Relaxed point defects in Lu3Sb5O12 (I-43m)

Each is one defect in a periodic cell, named by the atoms that it adds and removes. Nearby atoms may have rearranged, and its site needn't be the most stable one. Unless it was free, the lattice is the bulk crystal's, which may come from another functional.

One interstitial Sb atom (Lu12O48Sb21, charge +5), loosely relaxed in r2SCAN:
81
Lattice="0 0 -10.6667 0 10.6667 0 10.6667 0 0" pbc="T T T"
Sb 10.605 2.842 -10.603
Sb 2.843 10.601 -10.604
O 6.281 1.117 -9.696
O 1.12 6.285 -9.694
O 4.231 4.227 -9.564
O 9.626 4.252 -9.623
O 4.253 9.622 -9.623
O 6.473 6.47 -9.462
O 3.55 1.443 -9.189
O 1.448 3.552 -9.189
Sb 9.23 9.231 -9.244
O 9.088 7.2 -9.094
O 7.198 9.085 -9.093
O 6.828 3.876 -8.986
O 3.878 6.823 -8.987
Sb 5.32 5.317 -8.315
Sb 8.113 2.614 -8.113
Sb 2.619 8.11 -8.114
Lu 5.324 0.013 -8.004
Lu 0.018 5.322 -8.004
Sb 2.848 2.845 -7.946
Sb 7.608 7.606 -7.613
Sb 0.326 0.323 -7.493
O 9.092 9.09 -7.214
O 6.856 1.663 -6.855
O 1.669 6.851 -6.855
O 8.991 3.869 -6.822
O 3.874 8.985 -6.822
O 1.629 1.626 -6.742
O 9.469 6.466 -6.471
O 6.471 9.465 -6.471
O 4.295 1.088 -6.408
O 1.092 4.292 -6.408
O 9.693 1.113 -6.287
O 1.118 9.689 -6.289
Sb 5.431 2.365 -5.434
Sb 2.371 5.429 -5.433
Lu 8.002 0.014 -5.322
Sb 8.318 5.316 -5.32
Lu 0.018 7.999 -5.324
Sb 5.321 8.312 -5.321
Lu 2.731 0.091 -5.223
Lu 0.096 2.729 -5.224
O 6.403 1.089 -4.296
O 1.093 6.401 -4.296
O 9.626 9.621 -4.259
O 9.564 4.224 -4.226
O 4.229 9.559 -4.229
O 3.858 1.732 -3.865
O 1.734 3.857 -3.864
O 8.987 6.821 -3.877
O 6.826 8.983 -3.877
O 1.291 1.289 -3.633
O 1.446 9.181 -3.556
O 9.182 1.437 -3.549
Sb 7.944 2.846 -2.851
Sb 2.85 7.942 -2.853
Sb 10.605 10.6 -2.847
Lu 5.212 0.097 -2.732
Lu 0.1 5.213 -2.732
Sb 2.632 2.631 -2.64
Sb 8.113 8.109 -2.618
Sb 5.433 5.428 -2.367
O 3.858 3.856 -1.739
O 6.856 6.851 -1.666
O 6.729 1.631 -1.635
O 1.634 6.73 -1.633
O 9.181 3.54 -1.439
O 3.543 9.182 -1.443
O 3.63 1.288 -1.295
O 1.291 3.626 -1.294
O 6.404 4.292 -1.089
O 9.696 6.279 -1.118
O 4.297 6.401 -1.091
O 6.277 9.693 -1.119
Sb 7.484 0.33 -0.335
Sb 0.331 7.485 -0.333
Lu 5.212 2.727 -0.099
Lu 2.73 5.212 -0.098
Lu 8.004 5.319 -0.015
Lu 5.322 8.001 -0.015

One interstitial Sb atom (Lu12O48Sb21, charge +4, atomic moments summing to 0.8 μB), loosely relaxed in r2SCAN:
81
Lattice="0 0 -10.6667 0 10.6667 0 10.6667 0 0" pbc="T T T"
O 6.387 1.095 -9.573
O 9.572 4.281 -9.576
O 1.102 6.377 -9.573
O 4.288 9.567 -9.573
O 4.241 4.235 -9.537
O 6.434 6.428 -9.533
O 3.579 1.442 -9.225
O 1.449 3.57 -9.231
O 9.226 7.081 -9.222
O 7.097 9.217 -9.228
O 6.818 3.85 -8.985
O 3.857 6.813 -8.98
Sb 5.335 5.329 -8.304
Sb 8.092 2.573 -8.096
Sb 2.58 8.087 -8.094
Lu 0 5.331 -7.95
Lu 5.335 -0.001 -7.948
Sb 2.736 2.732 -7.939
Sb 7.935 7.927 -7.937
Sb 0.002 10.662 -7.538
O 1.445 1.443 -7.103
O 9.226 9.215 -7.095
O 6.815 1.688 -6.819
O 8.982 3.849 -6.82
O 1.689 6.814 -6.818
O 3.855 8.979 -6.818
O 4.238 1.136 -6.434
O 9.569 1.094 -6.39
O 1.138 4.235 -6.436
O 9.533 6.428 -6.436
O 6.434 9.528 -6.437
O 1.101 9.566 -6.387
Sb 5.333 2.367 -5.338
Lu 0.001 2.719 -5.342
Sb 2.367 5.331 -5.339
Sb 8.305 5.329 -5.339
Lu 0 7.944 -5.341
Sb 5.336 8.3 -5.339
Lu 2.723 10.663 -5.337
Lu 7.946 10.665 -5.338
O 1.101 1.098 -4.293
O 9.572 9.568 -4.291
O 6.431 1.137 -4.242
O 9.535 4.233 -4.242
O 1.137 6.429 -4.242
O 4.24 9.529 -4.24
O 3.856 1.687 -3.855
O 1.691 3.853 -3.857
O 8.978 6.81 -3.859
O 6.817 8.977 -3.86
O 9.224 1.446 -3.587
O 1.453 9.224 -3.583
Sb 0.004 -0.001 -3.141
Lu 5.336 -0.001 -2.724
Sb 7.935 2.735 -2.743
Lu 0.001 5.332 -2.726
Sb 2.739 7.93 -2.74
Sb 2.58 2.577 -2.582
Sb 8.094 8.09 -2.581
Sb 5.334 5.332 -2.37
O 3.854 3.852 -1.691
O 6.815 6.813 -1.695
O 9.226 3.575 -1.454
O 3.58 9.22 -1.451
O 7.095 1.447 -1.45
O 1.451 7.089 -1.449
O 4.286 1.097 -1.102
O 6.433 4.234 -1.144
O 1.102 4.283 -1.105
O 4.239 6.431 -1.141
O 9.571 6.381 -1.102
O 6.386 9.569 -1.103
Lu 5.339 2.72 -0.007
Sb 0.003 3.133 -0.009
Lu 2.724 5.332 -0.007
Lu 7.947 5.33 -0.007
Sb 0.004 7.529 -0.003
Lu 5.339 7.944 -0.004
Sb 0.016 10.653 -0.024
Sb 3.136 10.663 -0.005
Sb 7.537 10.665 -0.006

One interstitial Sb atom (Lu12O48Sb21, charge +2, atomic moments summing to 0.7 μB), loosely relaxed in r2SCAN:
81
Lattice="0 0 -10.6667 0 10.6667 0 10.6667 0 0" pbc="T T T"
Sb 7.536 0.053 -10.62
Sb 0.055 7.538 -10.631
O 4.246 4.242 -9.553
O 9.56 4.286 -9.579
O 1.121 6.324 -9.557
O 6.428 6.422 -9.556
O 4.292 9.552 -9.576
O 6.317 1.121 -9.549
O 3.584 1.441 -9.224
O 1.445 3.579 -9.23
O 9.228 7.072 -9.19
O 7.065 9.218 -9.184
O 6.816 3.86 -8.983
O 3.864 6.807 -8.981
Sb 5.338 5.333 -8.313
Sb 8.08 2.573 -8.098
Sb 2.58 8.077 -8.098
Lu 10.655 5.314 -7.96
Lu 5.315 10.651 -7.957
Sb 2.736 2.731 -7.939
Sb 7.912 7.91 -7.9
Sb 10.646 10.646 -7.563
O 1.443 1.442 -7.089
O 9.185 9.181 -6.992
O 6.814 1.69 -6.811
O 8.967 3.849 -6.818
O 1.692 6.81 -6.815
O 3.853 8.961 -6.815
O 4.244 1.117 -6.426
O 9.559 1.091 -6.386
O 1.117 4.242 -6.428
O 9.55 6.412 -6.418
O 6.418 9.545 -6.416
O 1.095 9.556 -6.394
Lu 10.655 2.709 -5.355
Lu 2.715 10.648 -5.356
Sb 5.335 2.359 -5.337
Sb 2.362 5.33 -5.34
Sb 8.301 5.338 -5.332
Lu 10.661 7.958 -5.331
Sb 5.344 8.295 -5.331
Lu 7.966 10.652 -5.324
O 1.118 1.112 -4.339
O 6.426 1.116 -4.25
O 9.551 4.252 -4.257
O 1.118 6.418 -4.253
O 4.26 9.545 -4.257
O 9.592 9.581 -4.242
O 3.862 1.688 -3.861
O 1.693 3.855 -3.862
O 8.982 6.819 -3.852
O 6.826 8.976 -3.852
O 9.227 1.479 -3.596
O 1.493 9.218 -3.606
Sb 0.05 0.037 -3.129
Sb 7.913 2.771 -2.759
Sb 2.782 7.906 -2.765
Lu 10.662 5.342 -2.711
Lu 5.351 10.655 -2.707
Sb 2.579 2.572 -2.592
Sb 8.11 8.104 -2.567
Sb 5.344 5.34 -2.375
O 3.854 3.853 -1.708
O 6.825 6.82 -1.696
O 7.058 1.492 -1.453
O 9.183 3.683 -1.49
O 1.494 7.06 -1.454
O 3.694 9.173 -1.497
O 4.288 1.094 -1.117
O 1.095 4.276 -1.115
O 6.419 4.256 -1.126
O 4.259 6.414 -1.125
O 9.593 6.431 -1.089
O 6.436 9.587 -1.086
Sb 10.565 10.556 -0.122
Lu 5.317 2.713 -0.022
Sb 10.645 3.107 -0.025
Lu 2.716 5.312 -0.023
Lu 7.969 5.348 -0.019
Lu 5.354 7.964 -0.019
Sb 3.12 10.64 -0.026

O in place of one Lu atom (Lu11O49Sb20, charge +1), loosely relaxed in r2SCAN:
80
Lattice="0 0 -10.6667 0 10.6667 0 10.6667 0 0" pbc="T T T"
Sb 0.003 3.037 -10.662
Lu 5.076 2.698 -10.55
Lu 5.125 7.863 -10.603
O 0.998 5.781 -10.375
O 6.244 1.049 -9.639
O 9.517 4.186 -9.576
O 6.315 6.318 -9.564
O 3.716 9.395 -9.421
O 9.147 6.922 -9.268
O 3.456 1.417 -9.228
O 6.856 9.138 -9.121
O 1.25 3.448 -8.97
O 1.147 7.631 -8.923
O 6.815 3.906 -8.836
O 4.104 3.872 -8.706
O 4.059 6.918 -8.706
Lu 0.201 5.408 -8.243
Sb 8.131 2.584 -8.134
Sb 5.411 5.357 -8.08
Sb 7.92 7.852 -7.972
Lu 5.26 10.645 -8.013
Sb 2.684 2.66 -7.926
Sb 2.72 8.078 -7.925
Sb 10.638 10.567 -7.814
O 9.244 9.145 -7.184
O 1.528 1.39 -6.992
O 9.188 3.747 -6.874
O 6.851 1.754 -6.775
O 3.868 9.19 -6.812
O 1.288 9.405 -6.803
O 4.118 1.558 -6.642
O 2.039 6.773 -6.637
O 9.671 0.987 -6.486
O 1.803 3.988 -6.537
O 9.82 6.31 -6.521
O 6.409 9.676 -6.411
Lu 0.106 2.617 -5.464
Sb 8.513 5.276 -5.465
Lu 2.707 0.017 -5.359
Lu 0.165 7.932 -5.429
Lu 8.047 0.019 -5.33
Sb 5.431 2.436 -5.336
Sb 5.468 8.389 -5.255
Sb 2.616 5.298 -5.179
O 1.144 6.29 -4.363
O 9.688 9.523 -4.43
O 1.106 1.083 -4.288
O 6.393 1.096 -4.284
O 9.703 4.188 -4.347
O 4.337 9.648 -4.273
O 3.83 1.657 -3.91
O 9.051 6.763 -3.93
O 6.892 8.944 -3.87
O 1.607 9.197 -3.92
O 1.761 3.879 -3.786
O 9.175 1.383 -3.698
Sb 0.057 10.548 -3.129
Sb 7.949 2.681 -2.778
Sb 2.781 7.855 -2.812
Lu 10.646 5.399 -2.747
Lu 5.34 0.033 -2.63
Sb 2.609 2.523 -2.589
Sb 8.149 7.953 -2.547
Sb 5.263 5.236 -2.27
O 1.141 7.298 -1.895
O 3.967 3.634 -1.705
O 6.83 6.717 -1.719
O 7.046 1.345 -1.565
O 9.275 3.574 -1.547
O 3.473 9.18 -1.473
O 9.436 6.429 -1.216
O 4.161 6.466 -1.235
O 4.145 1.003 -1.026
O 6.227 9.505 -1.001
O 6.31 4.206 -0.92
O 0.93 4.721 -0.736
Sb 0.025 7.63 -0.167
Sb 2.77 10.601 -0.099
Lu 7.943 5.337 -0.006
Sb 7.516 10.598 -0.004

O in place of one Lu atom (Lu11O49Sb20, charge -1), loosely relaxed in r2SCAN:
80
Lattice="0 0 -10.6667 0 10.6667 0 10.6667 0 0" pbc="T T T"
Sb 2.879 10.621 -10.665
Sb 7.608 10.596 -10.656
Sb 0.11 3.06 -10.641
Lu 7.975 5.32 -10.621
O 0.911 5.86 -10.168
O 6.346 1.029 -9.608
O 9.485 4.077 -9.582
O 6.358 6.336 -9.59
O 4.009 9.454 -9.474
O 4.195 4.07 -9.41
O 1.429 8.455 -9.363
O 9.217 6.86 -9.163
O 7.012 9.134 -9.152
O 3.564 1.375 -9.146
O 6.845 3.809 -8.961
O 1.209 3.375 -8.907
O 4.002 6.896 -8.854
Sb 5.283 5.253 -8.317
Sb 8.118 2.516 -8.156
Lu 0.015 5.181 -8.023
Sb 2.703 8.047 -8.04
Lu 5.319 10.584 -8.021
Sb 2.792 2.727 -7.899
Sb 7.948 7.83 -7.927
Sb 0.081 10.659 -7.78
O 9.296 9.099 -7.141
O 1.674 6.725 -7.043
O 1.545 1.368 -6.941
O 9.05 3.77 -6.872
O 6.88 1.681 -6.779
O 3.853 8.989 -6.797
O 1.277 9.424 -6.72
O 9.635 0.967 -6.459
O 4.326 1.028 -6.418
O 9.606 6.341 -6.441
O 6.447 9.545 -6.409
O 1.091 4.2 -6.318
Lu 0.051 7.99 -5.509
Sb 5.384 2.287 -5.358
Lu 10.634 2.566 -5.378
Sb 8.37 5.271 -5.357
Sb 2.352 5.253 -5.275
Lu 2.693 10.643 -5.347
Lu 8.026 10.649 -5.323
Sb 5.46 8.308 -5.237
O 1.065 6.418 -4.391
O 9.675 9.535 -4.373
O 9.624 4.206 -4.287
O 1.12 1.114 -4.212
O 6.423 1.058 -4.232
O 4.327 9.557 -4.244
O 3.797 1.603 -3.874
O 8.957 6.738 -3.851
O 6.888 8.935 -3.847
O 1.577 9.226 -3.832
O 9.181 1.401 -3.702
O 1.799 3.995 -3.664
Sb 0.077 10.549 -3.069
Sb 7.983 2.719 -2.76
Sb 2.755 7.851 -2.774
Lu 10.638 5.433 -2.71
Lu 5.328 0.002 -2.628
Sb 2.662 2.552 -2.543
Sb 8.137 7.999 -2.506
Sb 5.327 5.293 -2.352
O 4.155 3.618 -1.866
O 1.12 7.306 -1.81
O 6.779 6.836 -1.66
O 9.389 3.579 -1.592
O 7.064 1.429 -1.503
O 3.533 9.155 -1.463
O 4.163 6.443 -1.293
O 9.411 6.411 -1.184
O 4.183 1.029 -1.051
O 6.457 4.259 -1.066
O 6.302 9.546 -1.015
O 0.947 4.85 -0.584
Sb 10.644 7.666 -0.101
Lu 5.277 2.697 -0.016
Lu 5.183 7.858 -0.027

O in place of one Lu atom (Lu11O49Sb20, charge -3), loosely relaxed in r2SCAN:
80
Lattice="0 0 -10.6667 0 10.6667 0 10.6667 0 0" pbc="T T T"
Lu 5.244 2.761 -10.645
Lu 5.284 7.91 -10.585
O 6.436 6.3 -9.664
O 6.381 1.088 -9.626
O 9.604 4.238 -9.643
O 2.294 6.4 -9.569
O 0.826 6.465 -9.595
O 4.215 9.592 -9.619
O 4.254 4.175 -9.351
O 9.095 7.094 -9.338
O 3.604 1.473 -9.162
O 6.976 9.188 -9.178
O 1.255 3.411 -9.004
O 6.916 3.799 -9.041
O 4.4 7.13 -8.53
Sb 5.422 5.31 -8.28
Sb 2.638 7.989 -8.181
Sb 8.13 2.516 -8.139
Lu 0.046 5.17 -8.008
Sb 7.903 7.89 -7.956
Lu 5.301 10.661 -8.022
Sb 2.788 2.813 -7.92
Sb 0.074 0.03 -7.653
O 9.178 9.167 -7.085
O 1.534 1.445 -6.955
O 6.849 1.695 -6.834
O 9.028 3.8 -6.85
O 1.741 6.79 -6.808
O 3.788 9.087 -6.75
O 9.615 6.367 -6.492
O 6.414 9.572 -6.458
O 4.282 1.092 -6.422
O 9.6 1.064 -6.422
O 1.106 4.232 -6.358
O 1.053 9.585 -6.395
Lu 0.025 7.963 -5.38
Sb 5.262 8.36 -5.413
Lu 7.998 10.638 -5.361
Sb 5.304 2.306 -5.287
Lu 0.015 2.634 -5.32
Sb 2.376 5.332 -5.346
Sb 8.393 5.326 -5.343
Lu 2.675 10.655 -5.341
O 6.41 1.039 -4.272
O 1.105 6.384 -4.287
O 9.6 9.565 -4.295
O 1.08 1.085 -4.234
O 9.627 4.261 -4.238
O 4.273 9.571 -4.227
O 8.998 6.856 -3.957
O 3.842 1.65 -3.858
O 6.841 8.945 -3.908
O 1.771 3.857 -3.841
O 9.177 1.466 -3.66
O 1.515 9.198 -3.714
Sb 0.043 10.597 -3.044
Sb 7.881 2.73 -2.787
Sb 2.773 7.873 -2.729
Lu 5.302 0 -2.647
Lu 0.126 5.321 -2.631
Sb 8.093 8.07 -2.626
Sb 2.566 2.598 -2.498
Sb 5.272 5.328 -2.354
O 4.026 3.709 -1.806
O 6.908 6.727 -1.791
O 1.243 7.222 -1.656
O 7.006 1.393 -1.564
O 9.095 3.571 -1.462
O 3.532 9.26 -1.515
O 1.103 4.064 -1.185
O 9.575 6.381 -1.151
O 4.26 6.56 -1.243
O 6.384 4.249 -1.114
O 6.359 9.504 -1.08
O 4.255 1.071 -1.034
Sb 10.561 7.755 -0.155
Lu 8.012 5.271 -0.078
Sb 2.968 0.012 -0.005
Sb 0.031 2.953 -0.011
Sb 7.592 10.637 -0.034

O in place of one Lu atom (Lu11O49Sb20, charge -5), loosely relaxed in r2SCAN:
80
Lattice="0 0 -10.6667 0 10.6667 0 10.6667 0 0" pbc="T T T"
Lu 5.211 2.766 -10.581
O 10.581 5.295 -10.648
Sb 0.264 7.323 -10.63
Lu 5.292 7.927 -10.607
O 6.375 1.053 -9.656
O 6.442 6.26 -9.622
O 4.285 9.675 -9.618
O 4.1 4.286 -9.484
O 9.023 3.984 -9.413
O 3.503 1.603 -9.3
O 9.121 6.964 -9.283
O 7.019 9.127 -9.159
O 1.088 3.427 -8.988
O 1.265 6.649 -8.949
O 4.137 7.093 -8.763
O 6.465 3.547 -8.658
Sb 5.268 5.327 -8.322
Lu 10.528 5.171 -8.191
Sb 8.087 2.531 -8.142
Sb 2.577 8.1 -8.064
Sb 2.72 2.891 -7.987
Lu 5.41 10.609 -7.985
Sb 7.947 7.85 -7.917
Sb 0.075 0.047 -7.628
O 9.229 9.16 -7.098
O 1.56 1.506 -6.973
O 8.986 3.736 -6.755
O 3.941 9.18 -6.79
O 6.894 1.527 -6.735
O 4.313 1.196 -6.562
O 9.694 6.376 -6.513
O 9.663 1.054 -6.354
O 1.069 4.387 -6.44
O 2.047 7.113 -6.408
O 6.502 9.502 -6.426
O 1.09 9.633 -6.357
Lu 2.769 0.097 -5.432
Sb 5.416 2.335 -5.381
Sb 8.411 5.392 -5.364
Lu 8.019 10.659 -5.351
Lu 0.031 2.714 -5.309
Sb 2.35 5.352 -5.306
Lu 0.077 7.978 -5.301
Sb 5.303 8.375 -5.318
O 1.119 1.032 -4.29
O 9.648 9.652 -4.291
O 6.496 1.122 -4.221
O 9.629 4.376 -4.208
O 1.046 6.314 -4.189
O 8.815 7.093 -4.18
O 4.227 9.622 -4.226
O 3.928 1.666 -4.024
O 1.732 3.733 -3.918
O 6.739 9.039 -3.838
O 9.276 1.615 -3.653
O 1.431 9.066 -3.529
Sb 0.104 10.62 -3.017
Sb 7.924 2.791 -2.799
Sb 2.834 7.771 -2.695
Lu 5.398 10.657 -2.688
Sb 2.614 2.507 -2.567
Sb 8.185 8.12 -2.575
Lu 0.201 5.206 -2.467
Sb 5.366 5.277 -2.312
O 4.105 3.642 -1.894
O 6.907 6.828 -1.727
O 9.496 6.744 -1.554
O 7.17 1.42 -1.549
O 9.16 3.782 -1.549
O 1.548 6.839 -1.525
O 1.278 3.67 -1.361
O 3.6 9.126 -1.448
O 4.299 6.512 -1.263
O 4.345 1.032 -1.067
O 6.445 4.285 -0.97
O 6.369 9.561 -1.037
Lu 8.178 5.497 -0.193
Sb 3.022 0.014 -0.039
Sb 10.582 3.106 -0.01
Sb 7.645 10.643 -0.019

O in place of one Lu atom (Lu11O49Sb20, charge +2, atomic moments summing to 0.8 μB), loosely relaxed in r2SCAN:
80
Lattice="0 0 -10.6667 0 10.6667 0 10.6667 0 0" pbc="T T T"
Lu 5.082 2.716 -10.553
Lu 5.087 7.892 -10.642
O 0.972 5.792 -10.327
O 6.233 6.292 -9.656
O 6.236 1.051 -9.648
O 9.496 4.169 -9.59
O 3.72 9.413 -9.419
O 3.462 1.418 -9.225
O 9.117 6.902 -9.248
O 6.824 9.117 -9.133
O 1.226 3.41 -8.954
O 6.797 3.903 -8.869
O 1.114 7.698 -8.901
O 4.012 6.915 -8.76
O 4.084 3.873 -8.719
Lu 0.167 5.348 -8.212
Sb 8.13 2.598 -8.142
Sb 5.388 5.367 -8.12
Sb 7.893 7.86 -7.961
Lu 5.245 10.629 -8.03
Sb 2.683 2.654 -7.918
Sb 2.705 8.062 -7.909
Sb 10.645 10.549 -7.787
O 9.198 9.159 -7.167
O 1.551 1.371 -6.972
O 9.208 3.781 -6.897
O 6.869 1.763 -6.767
O 3.859 9.167 -6.799
O 1.272 9.394 -6.739
O 4.129 1.543 -6.64
O 2.035 6.731 -6.638
O 9.673 0.996 -6.488
O 1.812 3.984 -6.538
O 9.873 6.312 -6.477
O 6.375 9.667 -6.408
Lu 0.121 2.608 -5.467
Sb 8.545 5.283 -5.448
Lu 0.193 7.92 -5.37
Lu 8.05 10.66 -5.357
Lu 2.721 0.003 -5.338
Sb 5.454 2.417 -5.346
Sb 5.489 8.335 -5.26
Sb 2.68 5.277 -5.199
O 9.771 4.216 -4.353
O 9.711 9.533 -4.416
O 6.372 1.037 -4.305
O 1.11 1.067 -4.281
O 1.356 6.39 -4.225
O 4.292 9.477 -4.18
O 3.831 1.6 -3.894
O 9.132 6.773 -3.915
O 6.929 8.903 -3.916
O 1.629 9.19 -3.865
O 1.799 3.883 -3.827
O 9.181 1.395 -3.712
Sb 0.008 10.608 -3.104
Sb 7.951 2.685 -2.781
Lu 0.017 5.415 -2.722
Sb 2.733 7.912 -2.737
Lu 5.312 0.036 -2.628
Sb 2.624 2.536 -2.598
Sb 8.159 7.943 -2.557
Sb 5.31 5.216 -2.381
O 6.818 6.693 -1.768
O 1.145 7.331 -1.813
O 3.977 3.683 -1.745
O 7.051 1.342 -1.578
O 9.282 3.58 -1.566
O 4.107 6.602 -1.535
O 3.474 9.204 -1.446
O 9.433 6.425 -1.209
O 4.126 1.035 -1.03
O 6.301 4.215 -0.972
O 6.214 9.505 -1.012
O 0.932 4.74 -0.7
Sb 10.637 7.639 -0.095
Sb 2.762 10.652 -0.053
Sb 0.003 3.035 -0.002
Lu 7.926 5.331 -0.022
Sb 7.505 10.599 -0.011

O in place of one Lu atom (Lu11O49Sb20, charge -2, atomic moments summing to 0.8 μB), loosely relaxed in r2SCAN:
80
Lattice="0 0 -10.6667 0 10.6667 0 10.6667 0 0" pbc="T T T"
Sb 0.064 2.963 -10.658
Sb 10.632 7.737 -10.599
Sb 2.869 10.648 -10.626
O 6.309 6.316 -9.724
O 4.227 9.549 -9.734
O 6.364 1.059 -9.605
O 9.646 4.263 -9.637
O 4.24 4.034 -9.461
O 1.145 6.749 -9.313
O 9.109 6.98 -9.184
O 6.94 9.111 -9.215
O 3.541 1.352 -9.141
O 1.68 9.332 -9.056
O 1.283 3.433 -9.007
O 3.968 6.935 -8.983
O 6.923 3.886 -8.933
Sb 5.313 5.251 -8.401
Sb 2.542 7.906 -8.154
Sb 8.126 2.534 -8.073
Lu 5.226 10.564 -8.096
Lu 0.065 5.277 -8.045
Sb 2.785 2.75 -7.932
Sb 7.841 7.857 -7.92
Sb 0.039 0.014 -7.693
O 9.074 9.171 -7.078
O 1.526 1.418 -6.949
O 3.718 8.967 -6.949
O 6.854 1.68 -6.779
O 9.049 3.8 -6.8
O 1.745 6.829 -6.75
O 6.333 9.528 -6.47
O 4.279 0.97 -6.429
O 9.587 1.059 -6.377
O 1.115 4.276 -6.387
O 9.665 6.368 -6.411
O 0.998 9.517 -6.441
Sb 5.352 8.22 -5.397
Lu 2.642 10.564 -5.384
Lu 7.999 10.579 -5.424
Sb 5.315 2.178 -5.296
Lu 0.066 2.611 -5.349
Sb 2.439 5.2 -5.295
Sb 8.464 5.273 -5.309
Lu 0.074 7.932 -5.292
O 6.401 0.907 -4.255
O 4.217 9.344 -4.258
O 9.58 9.529 -4.277
O 1.068 0.994 -4.25
O 9.714 4.22 -4.216
O 1.3 6.361 -4.156
O 1.849 3.717 -3.955
O 6.855 8.738 -3.997
O 3.813 1.457 -3.874
O 9.116 6.771 -3.828
O 1.519 9.095 -3.748
O 9.2 1.427 -3.575
Sb 10.638 10.616 -3.023
Sb 7.902 2.722 -2.758
Sb 2.702 7.837 -2.705
Lu 5.206 10.605 -2.663
Sb 8.118 8.023 -2.603
Sb 2.607 2.501 -2.54
Sb 5.377 5.239 -2.486
Lu 0.071 5.332 -2.542
O 4.116 3.638 -1.983
O 6.892 6.702 -1.769
O 4.178 6.566 -1.598
O 1.27 7.206 -1.572
O 3.564 9.169 -1.567
O 6.993 1.447 -1.501
O 9.103 3.627 -1.466
O 1.129 4.052 -1.194
O 4.217 1.031 -1.069
O 6.388 4.253 -1.104
O 6.373 9.504 -1.146
O 9.632 6.373 -0.993
Lu 5.277 2.656 -0.098
Lu 5.209 7.903 -0.093
Lu 8.005 5.284 -0.018
Sb 7.57 10.608 -0.023

O in place of one Lu atom (Lu11O49Sb20, charge -4, atomic moments summing to 0.8 μB), loosely relaxed in r2SCAN:
80
Lattice="0 0 -10.6667 0 10.6667 0 10.6667 0 0" pbc="T T T"
Sb 0.297 7.283 -10.665
Lu 5.187 2.779 -10.596
Sb 10.546 3.061 -10.641
Lu 5.284 7.938 -10.6
O 6.314 1.052 -9.68
O 6.45 6.272 -9.629
O 4.267 9.693 -9.631
O 4.103 4.294 -9.495
O 9.034 3.997 -9.4
O 3.484 1.588 -9.291
O 9.156 6.938 -9.305
O 7.021 9.134 -9.172
O 1.081 3.397 -8.975
O 1.289 6.623 -8.974
O 4.139 7.109 -8.761
O 6.469 3.552 -8.674
Sb 5.275 5.334 -8.332
Lu 10.547 5.172 -8.184
Sb 8.09 2.548 -8.145
Sb 2.568 8.105 -8.076
Sb 2.717 2.884 -7.974
Lu 5.391 10.605 -7.987
Sb 7.968 7.846 -7.942
Sb 0.073 0.054 -7.604
O 9.231 9.173 -7.105
O 1.562 1.525 -6.907
O 3.923 9.186 -6.787
O 6.897 1.539 -6.742
O 8.995 3.725 -6.745
O 4.319 1.188 -6.526
O 9.703 6.374 -6.51
O 1.086 4.393 -6.441
O 2.012 7.13 -6.425
O 6.498 9.506 -6.43
O 9.673 1.057 -6.318
O 1.079 9.66 -6.312
Lu 2.76 0.093 -5.415
Sb 5.466 2.349 -5.427
Sb 8.426 5.386 -5.362
Lu 0.049 2.719 -5.306
Sb 2.369 5.395 -5.336
Lu 0.076 7.978 -5.282
Sb 5.304 8.385 -5.314
Lu 8.02 10.648 -5.342
O 9.654 9.663 -4.276
O 6.469 1.116 -4.238
O 9.65 4.366 -4.202
O 1.054 6.309 -4.191
O 8.82 7.094 -4.178
O 4.228 9.635 -4.218
O 1.199 1.101 -4.113
O 3.908 1.675 -3.991
O 1.778 3.764 -3.939
O 6.749 9.05 -3.827
O 9.269 1.584 -3.625
O 1.408 9.065 -3.501
Sb 0.077 10.613 -2.964
Sb 7.917 2.784 -2.796
Lu 5.381 0.005 -2.682
Sb 2.7 2.575 -2.651
Sb 2.832 7.773 -2.695
Sb 8.205 8.121 -2.575
Lu 0.234 5.158 -2.473
Sb 5.426 5.335 -2.332
O 4.12 3.688 -1.919
O 6.93 6.828 -1.724
O 7.088 1.435 -1.56
O 9.52 6.7 -1.564
O 9.158 3.747 -1.535
O 1.583 6.768 -1.54
O 1.282 3.459 -1.422
O 3.55 9.134 -1.424
O 4.325 6.541 -1.29
O 4.132 1.113 -1.165
O 6.443 4.294 -0.979
O 6.321 9.584 -1.037
Lu 8.184 5.481 -0.195
Sb 2.954 -0.001 -0.014
O 10.656 5.21 -0.037
Sb 7.61 10.658 -0.025
